Relaxed point defects in In4Lu15ZrN20 (R3m)

Each is one defect in a periodic cell, named by the atoms that it adds and removes. Nearby atoms may have rearranged, and its site needn't be the most stable one. Unless it was free, the lattice is the bulk crystal's, which may come from another functional.

One interstitial H atom (HIn4Lu15N20Zr), relaxed in r2SCAN with the lattice free:
41
Lattice="3.3545 5.8101 0 0 -11.6202 0 0 27.1137 -13.5179" pbc="T T T"
N 0.004 17.446 -12.179
N 1.667 20.327 -12.179
N 0.004 23.24 -12.202
N 1.696 26.137 -12.179
Lu 0.004 13.56 -10.868
Lu 1.678 16.46 -10.868
Lu 0.004 19.367 -10.851
Lu 1.685 22.27 -10.868
N 0.004 15.493 -9.648
N 0.004 9.709 -9.458
N 1.659 12.575 -9.458
N 1.704 18.385 -9.458
Lu 0.004 5.778 -8.116
Lu 1.709 8.73 -8.116
Zr 0.004 11.62 -8.056
Lu 1.654 14.541 -8.116
H 0.004 3.873 -7.43
N 0.004 7.746 -6.76
N 1.531 10.738 -6.765
N 0.004 13.383 -6.765
N 1.831 16.548 -6.765
Lu 0.004 3.873 -5.42
Lu 1.684 6.777 -5.389
Lu 0.004 9.686 -5.389
Lu 1.679 12.587 -5.389
N 0.004 0 -3.997
N 1.666 2.914 -4.049
N 0.004 5.792 -4.049
N 1.697 8.724 -4.049
Lu 0.004 -3.874 -2.654
Lu 1.682 -0.969 -2.66
Lu 0.004 1.937 -2.66
Lu 1.681 4.841 -2.66
N 1.679 -4.841 -1.352
N 0.004 -1.94 -1.352
N 1.684 0.969 -1.352
N 0.004 -7.747 -1.345
In 0.004 -5.812 -0.004
In 1.683 -2.904 -0.004
In 0.004 0 -0.002
In 1.68 2.906 -0.004
